Relaxed structures from a DFT study of P2 adsorbed on Al/Co-terminated CoAl(110)

They can include metastable forms and reference structures, such as a clean host or a free molecule. Learned potentials proposed many of the starting structures, and made any amorphous part.

A slab (Al32Co32P2), relaxed in rev-vdW-DF2 with the first 32 atoms held:
66
Lattice="9.8332 0 0 -3.2777 9.2708 0 0 0 20" pbc="T T F"
Al 0 0 6
Co 2.458 0 6
Al 4.917 0 6
Co 7.375 0 6
Co -0.819 2.318 6
Al 1.639 2.318 6
Co 4.097 2.318 6
Al 6.555 2.318 6
Al -1.639 4.635 6
Co 0.819 4.635 6
Al 3.278 4.635 6
Co 5.736 4.635 6
Co -2.458 6.953 6
Al 0 6.953 6
Co 2.458 6.953 6
Al 4.917 6.953 6
Co 0.819 1.159 8.007
Al 3.278 1.159 8.007
Co 5.736 1.159 8.007
Al 8.194 1.159 8.007
Al 0 3.477 8.007
Co 2.458 3.477 8.007
Al 4.917 3.477 8.007
Co 7.375 3.477 8.007
Co -0.819 5.794 8.007
Al 1.639 5.794 8.007
Co 4.097 5.794 8.007
Al 6.555 5.794 8.007
Al -1.639 8.112 8.007
Co 0.819 8.112 8.007
Al 3.278 8.112 8.007
Co 5.736 8.112 8.007
Co 2.448 0.005 10
Al 4.921 -0.001 10.029
Co -0.788 2.298 10.029
Al 1.645 2.318 10.033
Co 4.111 2.344 9.969
Al 6.574 2.325 9.993
Co 0.83 4.634 10.023
Al 3.274 4.65 10.018
Co 5.728 4.639 9.992
Al 8.191 4.626 10.006
Al 4.896 6.948 10.01
Co 7.355 6.938 9.978
Al -0.008 6.96 10.042
Co 2.427 6.968 10.025
Co 4.101 9.268 10.002
Al 6.549 9.262 10.027
Co 5.821 1.211 11.911
Co 7.368 3.46 11.932
Co -0.855 5.757 11.931
Co 4.053 5.813 11.945
Co 5.668 8.087 11.935
Al 3.436 1.267 11.968
Co 2.425 3.479 12.026
Al -1.749 8.005 12.028
Co 0.887 1.139 12.08
Al -0.05 3.487 12.138
Al 4.924 3.513 12.14
Al 6.517 5.76 12.142
Al 3.226 8.133 12.142
Co 0.721 8.2 12.052
Al 8.23 1.158 12.16
Al 1.593 5.827 12.16
P 2.504 0.041 13.782
P 1.867 2.276 13.761

A slab (Al32Co32P2), relaxed in rev-vdW-DF2 with the first 32 atoms held:
66
Lattice="9.8332 0 0 -3.2777 9.2708 0 0 0 20" pbc="T T F"
Al 0 0 6
Co 2.458 0 6
Al 4.917 0 6
Co 7.375 0 6
Co -0.819 2.318 6
Al 1.639 2.318 6
Co 4.097 2.318 6
Al 6.555 2.318 6
Al -1.639 4.635 6
Co 0.819 4.635 6
Al 3.278 4.635 6
Co 5.736 4.635 6
Co -2.458 6.953 6
Al 0 6.953 6
Co 2.458 6.953 6
Al 4.917 6.953 6
Co 0.819 1.159 8.007
Al 3.278 1.159 8.007
Co 5.736 1.159 8.007
Al 8.194 1.159 8.007
Al 0 3.477 8.007
Co 2.458 3.477 8.007
Al 4.917 3.477 8.007
Co 7.375 3.477 8.007
Co -0.819 5.794 8.007
Al 1.639 5.794 8.007
Co 4.097 5.794 8.007
Al 6.555 5.794 8.007
Al -1.639 8.112 8.007
Co 0.819 8.112 8.007
Al 3.278 8.112 8.007
Co 5.736 8.112 8.007
Co 2.452 0.004 10.003
Co 7.379 0.005 10.008
Co -0.82 2.318 10.003
Al 1.644 2.315 10.019
Co 4.097 2.318 9.996
Al 6.551 2.32 10.019
Co 0.816 4.63 10.008
Al 3.276 4.637 10.017
Co 5.742 4.631 10.002
Al 8.19 4.639 10.019
Co -2.458 6.953 9.996
Al 0.002 6.952 10.018
Co 2.458 6.953 9.999
Al 4.914 6.954 10.017
Al -3.274 9.267 10.018
Al 1.641 9.269 10.017
Co 5.724 1.153 11.941
Co 2.472 3.482 11.942
Co -0.82 5.807 11.942
Co 4.089 5.799 11.942
Co 0.827 8.107 11.942
Co 5.735 8.1 11.941
Co 0.86 1.129 11.994
Co 7.334 3.505 11.994
Al 3.3 1.145 12.124
Al 8.189 1.151 12.092
Al 0.007 3.486 12.087
Al 4.895 3.489 12.125
Al 1.643 5.8 12.146
Al 6.535 5.811 12.124
Al -1.619 8.095 12.125
Al 3.274 8.105 12.147
P 0.093 1.685 13.935
P 8.116 2.969 13.935
